Relaxed structures from a DFT study of the Σ61 (650)[001] symmetric tilt grain boundary in fcc Al

They can include metastable forms and reference structures, such as a clean host or a free molecule. Learned potentials proposed many of the starting structures, and made any amorphous part.

One form of the boundary (Al212), relaxed in r2SCAN:
212
Lattice="7.9893 0 0 1.9973 15.5996 0 0 0 27.6776" pbc="T T T"
Al 2.984 0.68 0.304
Al 7.002 0.679 0.305
Al 2.991 3.458 0.662
Al 6.995 3.464 0.657
Al 2.995 6.301 0.82
Al 6.991 6.302 0.82
Al 2.995 9.163 0.913
Al 6.991 9.164 0.912
Al 2.989 12.014 1.102
Al 6.996 12.013 1.103
Al 2.99 14.79 1.575
Al 6.995 14.797 1.555
Al 0.984 1.938 1.939
Al 5.007 1.937 1.956
Al 0.996 4.755 2.16
Al 4.995 4.751 2.156
Al 0.998 7.604 2.249
Al 4.994 7.604 2.248
Al 4.993 10.467 2.358
Al 8.987 10.462 2.361
Al 8.984 13.304 2.739
Al 4.996 13.297 2.77
Al 2.996 0.441 3.221
Al 6.988 0.386 3.297
Al 2.994 3.223 3.496
Al 6.991 3.204 3.508
Al 2.997 6.062 3.605
Al 6.988 6.056 3.607
Al 2.992 8.916 3.665
Al 6.993 8.913 3.665
Al 2.994 11.778 3.819
Al 6.991 11.776 3.82
Al 3.169 14.467 4.628
Al 6.814 14.468 4.631
Al 1.036 1.687 4.86
Al 4.953 1.688 4.867
Al 1.002 4.538 4.981
Al 4.988 4.537 4.981
Al 0.999 7.4 5.019
Al 4.991 7.412 5.019
Al 4.992 10.281 5.064
Al 8.988 10.278 5.08
Al 8.986 13.152 5.555
Al 6.989 0.277 6.143
Al 2.993 0.155 6.386
Al 2.994 3.027 6.392
Al 6.99 3.058 6.376
Al 2.995 5.917 6.401
Al 6.99 5.925 6.401
Al 2.993 8.788 6.41
Al 6.992 8.79 6.41
Al 3.038 11.669 6.426
Al 6.945 11.671 6.426
Al 4.991 13.207 7.502
Al 5.022 1.549 7.838
Al 0.967 1.551 7.834
Al 0.997 4.471 7.805
Al 4.993 4.468 7.804
Al 0.997 7.371 7.788
Al 4.992 7.352 7.79
Al 4.993 10.221 7.759
Al 8.986 10.273 7.757
Al 2.535 14.27 7.782
Al 7.449 14.27 7.786
Al 3.015 11.706 9.029
Al 6.97 11.71 9.03
Al 2.995 3.068 9.243
Al 2.993 5.96 9.19
Al 6.992 5.97 9.191
Al 2.991 8.835 9.151
Al 6.994 8.836 9.151
Al 2.993 0.161 9.321
Al 6.99 3.101 9.258
Al 6.991 0.319 9.513
Al 8.99 13.216 9.998
Al 4.99 13.168 10.209
Al 4.993 10.334 10.472
Al 8.987 10.371 10.457
Al 1.001 4.625 10.625
Al 4.99 4.624 10.622
Al 0.999 7.492 10.557
Al 4.991 7.487 10.554
Al 1.031 1.798 10.787
Al 4.96 1.799 10.788
Al 2.988 14.692 11.232
Al 6.998 14.688 11.214
Al 2.991 11.898 11.72
Al 6.994 11.898 11.719
Al 2.992 9.037 11.897
Al 6.993 9.035 11.896
Al 2.997 6.172 11.979
Al 6.989 6.171 11.978
Al 2.998 3.334 12.128
Al 6.988 3.33 12.12
Al 3.003 0.566 12.471
Al 6.983 0.583 12.474
Al 8.986 13.422 12.883
Al 4.995 13.419 12.96
Al 4.994 10.591 13.207
Al 8.987 10.593 13.207
Al 0.998 7.731 13.322
Al 4.993 7.732 13.321
Al 0.997 4.878 13.435
Al 4.994 4.876 13.434
Al 0.998 2.069 13.709
Al 4.993 2.07 13.738
Al 2.984 14.921 14.144
Al 7.002 14.92 14.143
Al 2.992 12.136 14.496
Al 6.996 12.142 14.5
Al 2.996 9.298 14.658
Al 6.991 9.298 14.659
Al 2.996 6.436 14.751
Al 6.992 6.437 14.752
Al 2.991 3.587 14.942
Al 6.997 3.586 14.941
Al 2.992 0.802 15.394
Al 6.996 0.809 15.413
Al 4.979 13.663 15.794
Al 9.002 13.662 15.777
Al 4.991 10.848 15.995
Al 8.99 10.845 15.999
Al 4.993 7.995 16.087
Al 8.989 7.996 16.088
Al 0.999 5.138 16.2
Al 4.994 5.133 16.197
Al 1.002 2.296 16.577
Al 4.991 2.302 16.609
Al 2.998 15.214 17.136
Al 6.991 15.159 17.06
Al 2.996 12.396 17.347
Al 6.993 12.376 17.335
Al 2.999 9.544 17.446
Al 6.989 9.538 17.444
Al 2.994 6.687 17.504
Al 6.995 6.684 17.504
Al 2.996 3.824 17.659
Al 6.992 3.821 17.657
Al 3.173 1.132 18.47
Al 6.817 1.132 18.467
Al 5.034 13.911 18.706
Al 8.95 13.913 18.699
Al 4.999 11.063 18.82
Al 8.985 11.062 18.82
Al 0.999 5.322 18.919
Al 4.995 5.318 18.903
Al 4.996 8.188 18.858
Al 8.988 8.2 18.858
Al 1 2.447 19.394
Al 2.998 15.323 19.981
Al 2.994 6.81 20.249
Al 6.994 6.811 20.249
Al 2.997 9.675 20.24
Al 6.991 9.683 20.239
Al 2.996 12.542 20.215
Al 6.993 12.573 20.231
Al 6.994 15.445 20.225
Al 3.041 3.929 20.265
Al 6.948 3.931 20.265
Al 4.995 2.393 21.34
Al 2.538 1.33 21.625
Al 7.452 1.33 21.621
Al 1.001 5.327 21.595
Al 4.993 5.378 21.597
Al 4.995 8.248 21.629
Al 8.989 8.229 21.627
Al 4.994 11.132 21.643
Al 8.989 11.129 21.644
Al 9.02 14.049 21.673
Al 4.964 14.05 21.676
Al 3.017 3.89 22.869
Al 6.972 3.893 22.868
Al 2.993 6.763 22.989
Al 6.996 6.765 22.99
Al 2.994 9.63 23.03
Al 6.994 9.64 23.028
Al 2.997 12.498 23.097
Al 6.992 12.531 23.081
Al 6.993 15.439 23.16
Al 2.995 15.28 23.352
Al 0.997 2.383 23.837
Al 4.996 2.432 24.048
Al 1 5.228 24.295
Al 4.994 5.266 24.311
Al 4.995 8.113 24.393
Al 8.987 8.108 24.395
Al 4.997 10.976 24.46
Al 8.986 10.975 24.464
Al 5.027 13.801 24.627
Al 8.956 13.802 24.626
Al 2.989 0.912 25.053
Al 6.999 0.908 25.07
Al 2.993 3.702 25.558
Al 6.996 3.702 25.559
Al 2.994 6.564 25.735
Al 6.995 6.563 25.736
Al 2.997 9.428 25.817
Al 6.99 9.428 25.818
Al 2.999 12.27 25.959
Al 6.989 12.266 25.967
Al 3.004 15.016 26.313
Al 6.983 15.033 26.31
Al 1.001 2.178 26.722
Al 4.992 2.181 26.799
Al 1 5.007 27.045
Al 4.993 5.009 27.046
Al 4.993 7.868 27.16
Al 8.989 7.868 27.161
Al 4.992 10.724 27.273
Al 8.989 10.722 27.274
Al 8.988 13.531 27.548
Al 4.994 13.53 27.577

The cleaved cell (Al108), relaxed in r2SCAN:
108
Lattice="3.9947 0 0 1.9973 15.5996 0 0 0 41.1034" pbc="T T F"
Al 4.994 11.348 6.912
Al 4.994 8.606 7.181
Al 1 5.803 7.351
Al 1 2.974 7.572
Al 1 0.171 7.836
Al 2.997 12.971 7.923
Al 2.997 10.115 8.387
Al 2.997 7.309 8.584
Al 2.997 4.494 8.75
Al 2.997 1.677 9.007
Al 4.994 14.465 9.275
Al 4.994 11.679 9.62
Al 4.994 8.84 9.923
Al 1 6.021 10.105
Al 1 3.198 10.314
Al 1 0.367 10.584
Al 2.997 13.176 10.841
Al 2.997 10.374 11.157
Al 2.997 7.547 11.383
Al 2.997 4.725 11.563
Al 2.997 1.887 11.81
Al 4.994 14.682 12.14
Al 4.994 11.902 12.443
Al 4.994 9.098 12.696
Al 1 6.268 12.885
Al 1 3.421 13.097
Al 1 0.585 13.413
Al 2.997 13.404 13.743
Al 2.997 10.631 14.017
Al 2.997 7.813 14.198
Al 2.997 4.966 14.36
Al 2.997 2.117 14.612
Al 4.994 14.916 15.001
Al 4.994 12.148 15.309
Al 4.994 9.36 15.517
Al 1 6.521 15.654
Al 1 3.655 15.836
Al 1 0.802 16.241
Al 2.997 13.652 16.654
Al 2.997 10.894 16.882
Al 2.997 8.075 16.994
Al 2.997 5.226 17.103
Al 2.997 2.347 17.333
Al 4.994 15.151 17.925
Al 4.994 12.421 18.249
Al 4.994 9.605 18.348
Al 1 6.763 18.417
Al 1 3.91 18.531
Al 1 1.023 19.11
Al 2.997 11.122 19.75
Al 2.997 13.963 19.689
Al 2.997 5.448 19.82
Al 2.997 8.271 19.785
Al 2.997 2.621 19.941
Al 2.997 0.009 21.169
Al 1 4.068 21.204
Al 1 6.884 21.194
Al 4.994 9.739 21.185
Al 4.994 12.623 21.184
Al 2.997 2.629 22.47
Al 2.997 5.457 22.572
Al 2.997 8.282 22.593
Al 2.997 11.135 22.624
Al 2.997 13.989 22.682
Al 1 1.053 23.3
Al 1 3.934 23.872
Al 1 6.789 23.962
Al 4.994 9.63 24.008
Al 4.994 12.45 24.105
Al 4.994 15.176 24.454
Al 2.997 2.367 25.075
Al 2.997 5.251 25.299
Al 2.997 8.099 25.397
Al 2.997 10.92 25.5
Al 2.997 13.685 25.743
Al 1 0.846 26.175
Al 1 3.696 26.573
Al 1 6.55 26.727
Al 4.994 9.388 26.84
Al 4.994 12.181 27.029
Al 4.994 14.941 27.373
Al 2.997 2.138 27.785
Al 2.997 5.003 28.046
Al 2.997 7.847 28.194
Al 2.997 10.665 28.36
Al 2.997 13.45 28.638
Al 1 0.627 29.006
Al 1 3.461 29.348
Al 1 6.299 29.543
Al 4.994 9.122 29.688
Al 4.994 11.935 29.915
Al 4.994 14.722 30.271
Al 2.997 1.924 30.572
Al 2.997 4.771 30.819
Al 2.997 7.598 30.984
Al 2.997 10.405 31.15
Al 2.997 13.233 31.477
Al 1 0.416 31.859
Al 1 3.242 32.145
Al 1 6.068 32.355
Al 4.994 8.878 32.496
Al 4.994 11.67 32.696
Al 4.994 14.509 33.181
Al 2.997 1.722 33.306
Al 2.997 4.55 33.558
Al 2.997 7.381 33.741
Al 2.997 10.164 33.898
Al 2.997 12.885 34.191

The cleaved cell (Al108), relaxed in r2SCAN with forces of up to 0.11 eV/Å left:
108
Lattice="3.9947 0 0 1.9973 15.5996 0 0 0 41.1034" pbc="T T F"
Al 1 2.832 6.659
Al 1 0.073 6.975
Al 2.997 12.906 7.234
Al 2.997 10.141 7.46
Al 2.997 7.354 7.618
Al 2.997 4.506 7.653
Al 2.997 1.606 8.124
Al 4.994 14.408 8.43
Al 4.994 11.632 8.681
Al 4.994 8.843 8.868
Al 1 6.025 8.994
Al 1 3.203 9.33
Al 1 0.337 9.718
Al 2.997 13.148 10.009
Al 2.997 10.362 10.228
Al 2.997 7.537 10.374
Al 2.997 4.722 10.528
Al 2.997 1.884 10.878
Al 4.994 14.668 11.244
Al 4.994 11.881 11.511
Al 4.994 9.073 11.684
Al 1 6.254 11.843
Al 1 3.428 12.089
Al 1 0.591 12.49
Al 2.997 13.402 12.838
Al 2.997 10.613 13.058
Al 2.997 7.795 13.195
Al 2.997 4.966 13.354
Al 2.997 2.124 13.664
Al 4.994 14.913 14.109
Al 4.994 12.135 14.388
Al 4.994 9.346 14.541
Al 1 6.522 14.651
Al 1 3.67 14.851
Al 1 0.817 15.293
Al 2.997 13.661 15.713
Al 2.997 10.888 15.916
Al 2.997 8.064 16.006
Al 2.997 5.239 16.118
Al 2.997 2.358 16.365
Al 4.994 15.156 17.008
Al 4.994 12.422 17.313
Al 1 6.77 17.436
Al 4.994 9.603 17.386
Al 1 3.931 17.559
Al 1 1.038 18.162
Al 2.997 13.97 18.734
Al 2.997 5.465 18.848
Al 2.997 8.274 18.804
Al 2.997 11.12 18.777
Al 2.997 2.634 18.967
Al 2.997 0.028 20.21
Al 1 4.091 20.224
Al 1 6.898 20.213
Al 4.994 9.742 20.215
Al 4.994 12.626 20.223
Al 2.997 2.639 21.495
Al 2.997 5.478 21.601
Al 2.997 8.289 21.615
Al 2.997 11.137 21.657
Al 2.997 13.991 21.708
Al 1 1.049 22.322
Al 1 3.946 22.899
Al 1 6.8 22.988
Al 4.994 9.637 23.048
Al 4.994 12.467 23.148
Al 4.994 15.193 23.503
Al 2.997 2.38 24.098
Al 2.997 5.261 24.33
Al 2.997 8.11 24.423
Al 2.997 10.928 24.527
Al 2.997 13.694 24.768
Al 1 0.847 25.192
Al 1 3.704 25.602
Al 1 6.559 25.754
Al 4.994 9.402 25.867
Al 4.994 12.204 26.073
Al 4.994 14.971 26.432
Al 2.997 2.157 26.831
Al 2.997 5.005 27.077
Al 2.997 7.857 27.206
Al 2.997 10.683 27.382
Al 2.997 13.464 27.682
Al 1 0.631 28.037
Al 1 3.473 28.367
Al 1 6.299 28.546
Al 4.994 9.137 28.685
Al 4.994 11.957 28.94
Al 4.994 14.734 29.309
Al 2.997 1.943 29.615
Al 2.997 4.753 29.877
Al 2.997 7.592 29.993
Al 2.997 10.417 30.19
Al 2.997 13.243 30.56
Al 1 0.417 30.889
Al 1 3.219 31.19
Al 1 6.024 31.317
Al 4.994 8.897 31.431
Al 4.994 11.705 31.721
Al 4.994 14.537 32.204
Al 2.997 1.697 32.348
Al 2.997 4.48 32.764
Al 2.997 7.356 32.752
Al 2.997 10.127 32.962
Al 2.997 12.91 33.391
Al 1 5.906 34.039
Al 4.994 8.635 34.175
Al 4.994 11.346 34.444
